Relaxed structures from a DFT study of an adlayer of Cp on W(110)

They can include metastable forms and reference structures, such as a clean host or a free molecule. Learned potentials proposed many of the starting structures, and made any amorphous part.

A slab (C5H5W100), relaxed in rev-vdW-DF2 with the first 50 atoms held:
110
Lattice="13.7347 0 0 -4.5782 12.9492 0 0 0 25" pbc="T T F"
W 0 0 6
W 2.747 0 6
W 5.494 0 6
W 8.241 0 6
W 10.988 0 6
W -0.916 2.59 6
W 1.831 2.59 6
W 4.578 2.59 6
W 7.325 2.59 6
W 10.072 2.59 6
W -1.831 5.18 6
W 0.916 5.18 6
W 3.663 5.18 6
W 6.41 5.18 6
W 9.156 5.18 6
W -2.747 7.769 6
W 0 7.769 6
W 2.747 7.769 6
W 5.494 7.769 6
W 8.241 7.769 6
W -3.663 10.359 6
W -0.916 10.359 6
W 1.831 10.359 6
W 4.578 10.359 6
W 7.325 10.359 6
W 0.916 1.295 8.243
W 3.663 1.295 8.243
W 6.41 1.295 8.243
W 9.157 1.295 8.243
W 11.903 1.295 8.243
W 0 3.885 8.243
W 2.747 3.885 8.243
W 5.494 3.885 8.243
W 8.241 3.885 8.243
W 10.988 3.885 8.243
W -0.916 6.475 8.243
W 1.831 6.475 8.243
W 4.578 6.475 8.243
W 7.325 6.475 8.243
W 10.072 6.475 8.243
W -1.831 9.064 8.243
W 0.916 9.064 8.243
W 3.663 9.064 8.243
W 6.409 9.064 8.243
W 9.157 9.064 8.243
W -2.747 11.654 8.243
W 0 11.654 8.243
W 2.747 11.654 8.243
W 5.494 11.654 8.243
W 8.241 11.654 8.243
W 0.008 -0.001 10.489
W 8.248 0.01 10.473
W 10.995 -0.001 10.487
W -0.912 2.588 10.491
W 1.836 2.585 10.488
W 4.576 2.591 10.481
W 7.322 2.596 10.487
W 10.074 2.593 10.491
W 0.92 5.174 10.489
W 3.667 5.178 10.483
W 6.406 5.187 10.489
W 9.154 5.182 10.491
W 11.901 5.176 10.488
W -0.013 7.751 10.454
W 2.741 7.767 10.487
W 5.477 7.782 10.497
W 8.234 7.772 10.488
W 10.981 7.772 10.489
W 1.822 10.347 10.486
W -0.917 10.353 10.487
W 4.563 10.369 10.507
W 7.327 10.358 10.481
W 10.069 10.362 10.483
W -1.814 12.938 10.497
W 0.93 12.938 10.507
W 3.675 1.298 12.645
W 9.171 1.317 12.633
W 6.412 1.354 12.627
W 1.843 6.44 12.632
W -0.916 6.474 12.63
W -1.868 9.063 12.632
W 6.408 9.077 12.646
W 5.548 11.676 12.627
W 0.919 1.293 12.655
W 11.918 1.305 12.655
W -0.003 3.875 12.655
W 2.75 3.876 12.656
W 5.491 3.904 12.654
W 8.245 3.902 12.655
W 10.992 3.892 12.668
W 4.564 6.485 12.656
W 7.323 6.477 12.655
W 10.064 6.468 12.655
W 0.905 9.049 12.658
W 3.627 9.067 12.749
W 9.147 9.065 12.656
W -2.733 11.644 12.656
W 0.012 11.622 12.748
W 8.259 11.658 12.654
W 2.782 11.705 12.762
C 2.018 9.309 14.68
C 0.778 10.181 14.68
C 3.179 10.239 14.776
C 1.26 11.587 14.777
C 2.701 11.598 14.973
H 4.129 9.936 15.227
H 0.653 12.379 15.227
H 2.005 8.416 15.31
H -0.058 9.866 15.31
H 3.237 12.362 15.533

A slab (C5H5W100), relaxed in rev-vdW-DF2 with the first 50 atoms held:
110
Lattice="13.7347 0 0 -4.5782 12.9492 0 0 0 25" pbc="T T F"
W 0 0 6
W 2.747 0 6
W 5.494 0 6
W 8.241 0 6
W 10.988 0 6
W -0.916 2.59 6
W 1.831 2.59 6
W 4.578 2.59 6
W 7.325 2.59 6
W 10.072 2.59 6
W -1.831 5.18 6
W 0.916 5.18 6
W 3.663 5.18 6
W 6.41 5.18 6
W 9.156 5.18 6
W -2.747 7.769 6
W 0 7.769 6
W 2.747 7.769 6
W 5.494 7.769 6
W 8.241 7.769 6
W -3.663 10.359 6
W -0.916 10.359 6
W 1.831 10.359 6
W 4.578 10.359 6
W 7.325 10.359 6
W 0.916 1.295 8.243
W 3.663 1.295 8.243
W 6.41 1.295 8.243
W 9.157 1.295 8.243
W 11.903 1.295 8.243
W 0 3.885 8.243
W 2.747 3.885 8.243
W 5.494 3.885 8.243
W 8.241 3.885 8.243
W 10.988 3.885 8.243
W -0.916 6.475 8.243
W 1.831 6.475 8.243
W 4.578 6.475 8.243
W 7.325 6.475 8.243
W 10.072 6.475 8.243
W -1.831 9.064 8.243
W 0.916 9.064 8.243
W 3.663 9.064 8.243
W 6.409 9.064 8.243
W 9.157 9.064 8.243
W -2.747 11.654 8.243
W 0 11.654 8.243
W 2.747 11.654 8.243
W 5.494 11.654 8.243
W 8.241 11.654 8.243
W 2.744 0 10.487
W 5.493 0.002 10.487
W 13.717 0.011 10.502
W 1.833 2.586 10.491
W 4.582 2.59 10.49
W 7.33 2.588 10.491
W 10.076 2.569 10.488
W 12.812 2.599 10.505
W -1.817 5.193 10.461
W 0.925 5.172 10.492
W 3.667 5.176 10.491
W 6.415 5.176 10.489
W 9.162 5.169 10.494
W 0.004 7.772 10.489
W 2.749 7.767 10.493
W 5.498 7.766 10.491
W 8.241 7.766 10.485
W 10.983 7.772 10.484
W -3.66 10.361 10.483
W -0.916 10.361 10.489
W 1.833 10.357 10.492
W 4.581 10.353 10.489
W 7.332 10.356 10.482
W 3.65 12.944 10.472
W 6.397 12.941 10.474
W 6.409 1.292 12.649
W -0.907 6.499 12.617
W 10.07 6.508 12.647
W 5.508 11.616 12.62
W 2.75 11.663 12.642
W 0.944 1.273 12.655
W 3.665 1.29 12.66
W 9.175 1.296 12.684
W 0.022 3.873 12.662
W 2.761 3.88 12.659
W 5.508 3.878 12.657
W 8.243 3.879 12.677
W 11.01 3.959 12.706
W 1.842 6.474 12.656
W 4.584 6.467 12.656
W 7.337 6.465 12.655
W 6.416 9.048 12.655
W -1.825 9.076 12.653
W 0.926 9.068 12.666
W 3.658 9.057 12.663
W 9.159 9.067 12.658
W -2.744 11.648 12.654
W 0.002 11.649 12.657
W 8.242 11.631 12.652
W 11.902 1.24 12.815
C 9.724 2.972 14.573
C 10.312 1.554 14.658
C 12.072 3.145 14.738
C 11.784 1.695 14.901
C 10.838 3.911 14.852
H 8.768 3.192 15.081
H -0.71 3.556 15.111
H 9.807 0.788 15.26
H 10.722 4.81 15.457
H 12.278 1.115 15.685

A slab (C5H5W100), relaxed in rev-vdW-DF2 with the first 50 atoms held:
110
Lattice="13.7347 0 0 -4.5782 12.9492 0 0 0 25" pbc="T T F"
W 0 0 6
W 2.747 0 6
W 5.494 0 6
W 8.241 0 6
W 10.988 0 6
W -0.916 2.59 6
W 1.831 2.59 6
W 4.578 2.59 6
W 7.325 2.59 6
W 10.072 2.59 6
W -1.831 5.18 6
W 0.916 5.18 6
W 3.663 5.18 6
W 6.41 5.18 6
W 9.156 5.18 6
W -2.747 7.769 6
W 0 7.769 6
W 2.747 7.769 6
W 5.494 7.769 6
W 8.241 7.769 6
W -3.663 10.359 6
W -0.916 10.359 6
W 1.831 10.359 6
W 4.578 10.359 6
W 7.325 10.359 6
W 0.916 1.295 8.243
W 3.663 1.295 8.243
W 6.41 1.295 8.243
W 9.157 1.295 8.243
W 11.903 1.295 8.243
W 0 3.885 8.243
W 2.747 3.885 8.243
W 5.494 3.885 8.243
W 8.241 3.885 8.243
W 10.988 3.885 8.243
W -0.916 6.475 8.243
W 1.831 6.475 8.243
W 4.578 6.475 8.243
W 7.325 6.475 8.243
W 10.072 6.475 8.243
W -1.831 9.064 8.243
W 0.916 9.064 8.243
W 3.663 9.064 8.243
W 6.409 9.064 8.243
W 9.157 9.064 8.243
W -2.747 11.654 8.243
W 0 11.654 8.243
W 2.747 11.654 8.243
W 5.494 11.654 8.243
W 8.241 11.654 8.243
W 8.241 0.002 10.487
W 10.987 0.001 10.491
W -0.917 2.592 10.487
W 1.828 2.58 10.475
W 4.567 2.595 10.494
W 7.315 2.597 10.493
W 10.07 2.589 10.487
W -1.83 5.181 10.484
W 0.929 5.169 10.497
W 3.669 5.176 10.477
W 6.402 5.189 10.493
W 9.162 5.176 10.481
W -2.745 7.769 10.487
W -0.001 7.77 10.479
W 2.761 7.76 10.497
W 5.502 7.776 10.474
W 8.244 7.765 10.49
W -3.661 10.358 10.491
W -0.914 10.358 10.487
W 1.831 10.358 10.484
W 4.575 10.359 10.487
W 7.327 10.361 10.49
W -4.579 12.947 10.491
W -1.826 12.947 10.49
W 0.921 12.946 10.481
W 0.914 1.288 12.64
W 3.668 1.258 12.625
W 6.414 1.285 12.646
W -0.02 3.878 12.642
W 8.252 3.884 12.646
W -0.917 6.469 12.648
W 7.361 6.482 12.625
W 0.92 9.067 12.648
W 3.661 9.085 12.643
W 6.415 9.069 12.639
W 9.162 1.291 12.657
W 11.896 1.288 12.654
W 5.503 3.88 12.728
W 10.985 3.88 12.657
W 1.786 6.505 12.656
W 10.082 6.47 12.657
W -1.829 9.063 12.655
W 9.164 9.07 12.656
W -2.75 11.645 12.656
W 0.007 11.646 12.657
W 2.75 11.658 12.657
W 5.498 11.664 12.654
W 8.243 11.653 12.667
W 2.737 3.872 12.766
W 4.587 6.489 12.763
C 2.892 5.711 14.628
C 4.274 3.848 14.833
C 5.119 5.058 14.832
C 2.861 4.251 14.889
C 4.253 6.245 14.884
H 2.014 6.324 14.938
H 4.61 2.917 15.291
H 6.108 5.063 15.291
H 2.151 3.785 15.573
H 4.445 7.071 15.57

A slab (C5H5W100), relaxed in rev-vdW-DF2 with the first 50 atoms held:
110
Lattice="13.7347 0 0 -4.5782 12.9492 0 0 0 25" pbc="T T F"
W 0 0 6
W 2.747 0 6
W 5.494 0 6
W 8.241 0 6
W 10.988 0 6
W -0.916 2.59 6
W 1.831 2.59 6
W 4.578 2.59 6
W 7.325 2.59 6
W 10.072 2.59 6
W -1.831 5.18 6
W 0.916 5.18 6
W 3.663 5.18 6
W 6.41 5.18 6
W 9.156 5.18 6
W -2.747 7.769 6
W 0 7.769 6
W 2.747 7.769 6
W 5.494 7.769 6
W 8.241 7.769 6
W -3.663 10.359 6
W -0.916 10.359 6
W 1.831 10.359 6
W 4.578 10.359 6
W 7.325 10.359 6
W 0.916 1.295 8.243
W 3.663 1.295 8.243
W 6.41 1.295 8.243
W 9.157 1.295 8.243
W 11.903 1.295 8.243
W 0 3.885 8.243
W 2.747 3.885 8.243
W 5.494 3.885 8.243
W 8.241 3.885 8.243
W 10.988 3.885 8.243
W -0.916 6.475 8.243
W 1.831 6.475 8.243
W 4.578 6.475 8.243
W 7.325 6.475 8.243
W 10.072 6.475 8.243
W -1.831 9.064 8.243
W 0.916 9.064 8.243
W 3.663 9.064 8.243
W 6.409 9.064 8.243
W 9.157 9.064 8.243
W -2.747 11.654 8.243
W 0 11.654 8.243
W 2.747 11.654 8.243
W 5.494 11.654 8.243
W 8.241 11.654 8.243
W 4.593 2.614 10.445
W 10.055 10.338 10.445
W 0.004 0 10.498
W 5.493 0.01 10.49
W 10.989 0.001 10.485
W -0.894 2.574 10.505
W 1.833 2.586 10.498
W 7.335 2.586 10.492
W 10.082 2.587 10.491
W -1.825 5.172 10.491
W 0.915 5.178 10.485
W 3.659 5.187 10.486
W 6.415 5.184 10.488
W 9.161 5.177 10.492
W -2.74 7.761 10.492
W 0.003 7.769 10.487
W 2.744 7.776 10.486
W 5.491 7.772 10.491
W 8.238 7.763 10.488
W -0.925 10.357 10.49
W 1.808 10.376 10.507
W 4.572 10.36 10.486
W 7.317 10.361 10.486
W -1.823 12.943 10.494
W 3.664 12.946 10.487
W 3.683 1.336 12.635
W 6.444 1.294 12.64
W 2.743 3.921 12.635
W 5.497 3.895 12.62
W -1.819 9.032 12.64
W 9.148 9.058 12.62
W -2.779 11.621 12.635
W 8.205 11.646 12.635
W 9.178 1.294 12.655
W 11.931 1.279 12.66
W 0.025 3.864 12.66
W 8.251 3.892 12.659
W 10.997 3.878 12.654
W -0.908 6.455 12.655
W 1.83 6.489 12.657
W 4.586 6.485 12.655
W 7.327 6.473 12.667
W 10.069 6.462 12.659
W 0.911 9.063 12.659
W 3.659 9.067 12.653
W 6.402 9.054 12.655
W 2.747 11.659 12.658
W 5.48 11.651 12.657
W 0.982 1.248 12.796
W -0.014 11.664 12.867
C 4.09 0.486 14.738
C 2.664 0.975 14.69
C -1.843 11.521 14.738
C -2.778 12.703 14.69
C -0.459 11.979 14.972
H 4.848 1.108 15.224
H -2.177 10.6 15.224
H 2.404 1.814 15.341
H -3.656 12.669 15.34
H 0.169 11.534 15.746

A slab (C10H10W100), relaxed in rev-vdW-DF2 with the first 50 atoms held:
120
Lattice="13.7347 0 0 -4.5782 12.9492 0 0 0 25" pbc="T T F"
W 0 0 6
W 2.747 0 6
W 5.494 0 6
W 8.241 0 6
W 10.988 0 6
W -0.916 2.59 6
W 1.831 2.59 6
W 4.578 2.59 6
W 7.325 2.59 6
W 10.072 2.59 6
W -1.831 5.18 6
W 0.916 5.18 6
W 3.663 5.18 6
W 6.41 5.18 6
W 9.156 5.18 6
W -2.747 7.769 6
W 0 7.769 6
W 2.747 7.769 6
W 5.494 7.769 6
W 8.241 7.769 6
W -3.663 10.359 6
W -0.916 10.359 6
W 1.831 10.359 6
W 4.578 10.359 6
W 7.325 10.359 6
W 0.916 1.295 8.243
W 3.663 1.295 8.243
W 6.41 1.295 8.243
W 9.157 1.295 8.243
W 11.903 1.295 8.243
W 0 3.885 8.243
W 2.747 3.885 8.243
W 5.494 3.885 8.243
W 8.241 3.885 8.243
W 10.988 3.885 8.243
W -0.916 6.475 8.243
W 1.831 6.475 8.243
W 4.578 6.475 8.243
W 7.325 6.475 8.243
W 10.072 6.475 8.243
W -1.831 9.064 8.243
W 0.916 9.064 8.243
W 3.663 9.064 8.243
W 6.409 9.064 8.243
W 9.157 9.064 8.243
W -2.747 11.654 8.243
W 0 11.654 8.243
W 2.747 11.654 8.243
W 5.494 11.654 8.243
W 8.241 11.654 8.243
W 8.242 0.013 10.473
W 10.994 0.002 10.489
W 1.83 2.576 10.473
W 4.562 2.603 10.496
W 7.305 2.608 10.494
W 10.065 2.592 10.491
W 12.813 2.588 10.489
W 0.931 5.163 10.5
W 3.675 5.193 10.484
W 6.405 5.194 10.489
W 9.156 5.18 10.485
W 11.898 5.179 10.48
W 0.006 7.74 10.465
W -2.747 7.771 10.489
W 2.747 7.769 10.491
W 5.488 7.799 10.465
W 8.241 7.768 10.489
W -0.911 10.345 10.489
W 1.819 10.346 10.484
W -3.662 10.359 10.485
W 4.564 10.376 10.5
W 7.331 10.36 10.48
W -4.571 12.947 10.491
W -1.811 12.931 10.494
W 0.932 12.936 10.496
W 3.673 1.241 12.616
W 0.904 1.273 12.635
W 6.399 1.349 12.616
W 9.168 1.317 12.635
W -0.059 3.853 12.623
W -0.921 6.453 12.627
W 7.354 6.484 12.633
W -1.86 9.055 12.633
W 6.415 9.086 12.627
W 5.553 11.686 12.623
W 11.903 1.295 12.659
W 8.232 3.909 12.656
W 10.97 3.887 12.669
W 1.845 6.427 12.712
W 4.575 6.498 12.669
W 10.073 6.468 12.658
W 0.919 9.041 12.669
W 3.648 9.112 12.712
W 9.156 9.071 12.658
W -2.738 11.63 12.656
W 8.259 11.652 12.669
W 2.71 3.834 12.762
W 5.479 3.932 12.754
W 0.015 11.607 12.754
W 2.784 11.705 12.762
C 4.733 5.312 14.683
C 3.51 6.203 14.688
C 1.989 9.336 14.687
C 0.764 10.224 14.683
C 4.224 3.913 14.774
C 2.33 5.29 14.759
C 3.167 10.252 14.76
C 1.27 11.624 14.774
C 2.783 3.923 14.972
C 2.711 11.617 14.972
H 4.819 3.109 15.217
H 1.377 5.602 15.198
H 4.121 9.942 15.198
H 0.674 12.427 15.217
H 5.574 5.611 15.314
H -0.076 9.924 15.315
H 3.539 7.07 15.355
H 1.962 8.469 15.353
H 2.233 3.171 15.533
H 3.259 12.371 15.533

A slab (C10H10W100), relaxed in rev-vdW-DF2 with the first 50 atoms held:
120
Lattice="13.7347 0 0 -4.5782 12.9492 0 0 0 25" pbc="T T F"
W 0 0 6
W 2.747 0 6
W 5.494 0 6
W 8.241 0 6
W 10.988 0 6
W -0.916 2.59 6
W 1.831 2.59 6
W 4.578 2.59 6
W 7.325 2.59 6
W 10.072 2.59 6
W -1.831 5.18 6
W 0.916 5.18 6
W 3.663 5.18 6
W 6.41 5.18 6
W 9.156 5.18 6
W -2.747 7.769 6
W 0 7.769 6
W 2.747 7.769 6
W 5.494 7.769 6
W 8.241 7.769 6
W -3.663 10.359 6
W -0.916 10.359 6
W 1.831 10.359 6
W 4.578 10.359 6
W 7.325 10.359 6
W 0.916 1.295 8.243
W 3.663 1.295 8.243
W 6.41 1.295 8.243
W 9.157 1.295 8.243
W 11.903 1.295 8.243
W 0 3.885 8.243
W 2.747 3.885 8.243
W 5.494 3.885 8.243
W 8.241 3.885 8.243
W 10.988 3.885 8.243
W -0.916 6.475 8.243
W 1.831 6.475 8.243
W 4.578 6.475 8.243
W 7.325 6.475 8.243
W 10.072 6.475 8.243
W -1.831 9.064 8.243
W 0.916 9.064 8.243
W 3.663 9.064 8.243
W 6.409 9.064 8.243
W 9.157 9.064 8.243
W -2.747 11.654 8.243
W 0 11.654 8.243
W 2.747 11.654 8.243
W 5.494 11.654 8.243
W 8.241 11.654 8.243
W -0.006 7.752 10.448
W 8.246 0.01 10.472
W 10.996 0 10.491
W 1.833 2.578 10.477
W 4.562 2.599 10.491
W 7.311 2.604 10.491
W 10.07 2.59 10.49
W 12.818 2.589 10.488
W 0.93 5.161 10.49
W 3.676 5.181 10.479
W 6.4 5.192 10.492
W 9.159 5.179 10.484
W 11.899 5.177 10.481
W 2.756 7.761 10.495
W 5.486 7.789 10.482
W 8.238 7.766 10.49
W 10.985 7.773 10.488
W -0.911 10.35 10.49
W 1.825 10.343 10.486
W -3.661 10.361 10.486
W 4.566 10.372 10.499
W 7.332 10.359 10.481
W -4.569 12.947 10.493
W -1.809 12.935 10.498
W 0.933 12.934 10.498
W 0.92 1.287 12.641
W 3.683 1.255 12.618
W 6.411 1.343 12.618
W 9.178 1.311 12.636
W -0.037 3.861 12.637
W 8.253 3.899 12.649
W 1.776 6.437 12.626
W -0.925 6.458 12.624
W 7.354 6.484 12.631
W -1.861 9.057 12.634
W 6.421 9.087 12.63
W 5.556 11.682 12.622
W 11.91 1.297 12.659
W 5.498 3.907 12.739
W 10.983 3.884 12.673
W 4.591 6.512 12.746
W 10.074 6.465 12.659
W 0.916 9.047 12.661
W 3.637 9.087 12.732
W 9.157 9.07 12.657
W -2.734 11.636 12.657
W 8.264 11.656 12.669
W 2.729 3.873 12.783
W 0.022 11.614 12.754
W 2.789 11.705 12.758
C 2.737 5.582 14.645
C 2.072 9.311 14.674
C 0.816 10.165 14.683
C 4.273 3.846 14.816
C 5.037 5.119 14.786
C 4.066 6.237 14.839
C 3.219 10.259 14.771
C 1.284 11.579 14.77
C 2.839 4.137 14.928
H 1.815 6.101 14.977
C 2.723 11.611 14.972
H 4.177 9.973 15.215
H 0.665 12.366 15.213
H 4.687 2.943 15.268
H 5.999 5.204 15.291
H 2.073 8.429 15.32
H -0.004 9.843 15.331
H 3.251 12.383 15.526
H 2.169 3.586 15.588
H 4.199 7.027 15.583

A slab (C10H10W100), relaxed in rev-vdW-DF2 with the first 50 atoms held:
120
Lattice="13.7347 0 0 -4.5782 12.9492 0 0 0 25" pbc="T T F"
W 0 0 6
W 2.747 0 6
W 5.494 0 6
W 8.241 0 6
W 10.988 0 6
W -0.916 2.59 6
W 1.831 2.59 6
W 4.578 2.59 6
W 7.325 2.59 6
W 10.072 2.59 6
W -1.831 5.18 6
W 0.916 5.18 6
W 3.663 5.18 6
W 6.41 5.18 6
W 9.156 5.18 6
W -2.747 7.769 6
W 0 7.769 6
W 2.747 7.769 6
W 5.494 7.769 6
W 8.241 7.769 6
W -3.663 10.359 6
W -0.916 10.359 6
W 1.831 10.359 6
W 4.578 10.359 6
W 7.325 10.359 6
W 0.916 1.295 8.243
W 3.663 1.295 8.243
W 6.41 1.295 8.243
W 9.157 1.295 8.243
W 11.903 1.295 8.243
W 0 3.885 8.243
W 2.747 3.885 8.243
W 5.494 3.885 8.243
W 8.241 3.885 8.243
W 10.988 3.885 8.243
W -0.916 6.475 8.243
W 1.831 6.475 8.243
W 4.578 6.475 8.243
W 7.325 6.475 8.243
W 10.072 6.475 8.243
W -1.831 9.064 8.243
W 0.916 9.064 8.243
W 3.663 9.064 8.243
W 6.409 9.064 8.243
W 9.157 9.064 8.243
W -2.747 11.654 8.243
W 0 11.654 8.243
W 2.747 11.654 8.243
W 5.494 11.654 8.243
W 8.241 11.654 8.243
W 10.982 7.762 10.439
W 5.499 0.007 10.472
W 1.823 2.592 10.482
W 4.569 2.598 10.489
W 7.314 2.574 10.457
W 10.07 2.584 10.49
W 12.808 2.597 10.495
W 0.922 5.175 10.476
W 3.657 5.19 10.483
W 6.405 5.175 10.49
W 9.143 5.161 10.484
W 11.892 5.185 10.509
W 0.001 7.766 10.486
W 2.74 7.781 10.495
W 5.504 7.761 10.495
W 8.25 7.761 10.509
W -0.923 10.349 10.482
W 1.82 10.368 10.511
W 4.584 10.352 10.482
W 7.319 10.364 10.476
W 10.069 10.359 10.486
W -4.565 12.946 10.495
W -1.819 12.941 10.511
W 3.674 12.943 10.489
W 6.421 12.947 10.483
W 0.924 1.296 12.647
W 3.655 1.349 12.631
W 6.424 1.315 12.611
W 9.183 1.27 12.635
W 0.006 3.886 12.646
W 5.462 3.901 12.635
W -0.85 6.461 12.608
W -1.824 9.075 12.633
W 3.661 9.072 12.647
W 6.409 9.07 12.646
W 9.122 9.122 12.608
W 2.8 11.665 12.63
W 11.893 1.306 12.659
W 2.737 3.903 12.661
W 8.236 3.877 12.674
W 1.841 6.485 12.654
W 4.592 6.468 12.659
W 10.108 6.526 12.736
W 5.515 11.651 12.661
W 8.248 11.667 12.654
W 10.954 3.885 12.752
W 7.336 6.442 12.751
W 0.888 9.071 12.753
W -2.731 11.63 12.753
W 0.038 11.708 12.78
C 9.363 4.154 14.682
C 8.123 5.028 14.683
C -0.74 9.295 14.675
C -1.977 10.17 14.675
C 10.526 5.085 14.761
C 8.607 6.436 14.762
C 0.425 10.222 14.777
C -1.492 11.577 14.777
C 10.052 6.45 14.946
C -0.048 11.585 14.98
H 11.476 4.785 15.214
H 8.004 7.229 15.214
H 1.37 9.914 15.236
H -2.096 12.366 15.236
H 9.354 3.272 15.327
H 7.294 4.722 15.327
H -0.753 8.402 15.307
H -2.815 9.86 15.307
H 10.585 7.207 15.52
H 0.482 12.335 15.563

A slab (C10H10W100), relaxed in rev-vdW-DF2 with the first 50 atoms held:
120
Lattice="13.7347 0 0 -4.5782 12.9492 0 0 0 25" pbc="T T F"
W 0 0 6
W 2.747 0 6
W 5.494 0 6
W 8.241 0 6
W 10.988 0 6
W -0.916 2.59 6
W 1.831 2.59 6
W 4.578 2.59 6
W 7.325 2.59 6
W 10.072 2.59 6
W -1.831 5.18 6
W 0.916 5.18 6
W 3.663 5.18 6
W 6.41 5.18 6
W 9.156 5.18 6
W -2.747 7.769 6
W 0 7.769 6
W 2.747 7.769 6
W 5.494 7.769 6
W 8.241 7.769 6
W -3.663 10.359 6
W -0.916 10.359 6
W 1.831 10.359 6
W 4.578 10.359 6
W 7.325 10.359 6
W 0.916 1.295 8.243
W 3.663 1.295 8.243
W 6.41 1.295 8.243
W 9.157 1.295 8.243
W 11.903 1.295 8.243
W 0 3.885 8.243
W 2.747 3.885 8.243
W 5.494 3.885 8.243
W 8.241 3.885 8.243
W 10.988 3.885 8.243
W -0.916 6.475 8.243
W 1.831 6.475 8.243
W 4.578 6.475 8.243
W 7.325 6.475 8.243
W 10.072 6.475 8.243
W -1.831 9.064 8.243
W 0.916 9.064 8.243
W 3.663 9.064 8.243
W 6.409 9.064 8.243
W 9.157 9.064 8.243
W -2.747 11.654 8.243
W 0 11.654 8.243
W 2.747 11.654 8.243
W 5.494 11.654 8.243
W 8.241 11.654 8.243
W -0.012 7.75 10.45
W 0.005 0.004 10.491
W 8.243 0.009 10.466
W -0.917 2.592 10.483
W 1.845 2.578 10.493
W 4.571 2.59 10.475
W 7.315 2.61 10.488
W 10.075 2.592 10.484
W -1.832 5.178 10.487
W 0.93 5.167 10.491
W 3.68 5.173 10.488
W 6.41 5.194 10.474
W 9.158 5.181 10.489
W 2.737 7.768 10.477
W 5.473 7.784 10.498
W 8.234 7.773 10.491
W 10.98 7.771 10.492
W 1.819 10.349 10.483
W -0.92 10.35 10.481
W 4.559 10.371 10.508
W 7.324 10.358 10.483
W 10.065 10.361 10.483
W -1.819 12.933 10.488
W 0.914 12.945 10.518
W 6.414 12.948 10.487
W 0.888 1.285 12.628
W 6.465 1.334 12.622
W 9.176 1.325 12.626
W -0.015 3.877 12.646
W 8.275 3.909 12.64
W -0.922 6.481 12.632
W 1.838 6.451 12.623
W 4.555 6.52 12.627
W 7.324 6.483 12.639
W 0.897 9.049 12.649
W -1.873 9.062 12.63
W 6.412 9.086 12.645
W -2.745 11.636 12.645
W 5.542 11.68 12.629
W 11.908 1.308 12.659
W 2.744 3.886 12.726
W 10.995 3.897 12.672
W 10.073 6.476 12.659
W 9.146 9.067 12.67
W 0.003 11.605 12.744
W 8.25 11.652 12.656
W 3.653 1.276 12.77
W 5.515 3.907 12.768
W 3.619 9.065 12.751
W 2.777 11.703 12.762
C 5.41 2.137 14.627
C 2.007 9.281 14.674
C 0.768 10.155 14.67
C 3.16 2.757 14.794
C 3.999 3.979 14.813
C 3.171 10.203 14.782
C 1.257 11.562 14.76
C 4.046 1.574 14.866
H 6.302 1.558 14.949
C 5.411 3.593 14.901
C 2.7 11.566 14.968
H 4.116 9.896 15.24
H 0.653 12.341 15.231
H 2.186 2.738 15.285
H 3.647 4.909 15.26
H 1.987 8.383 15.296
H -0.065 9.846 15.307
H 3.237 12.319 15.542
H 3.859 0.816 15.632
H 6.117 4.086 15.57
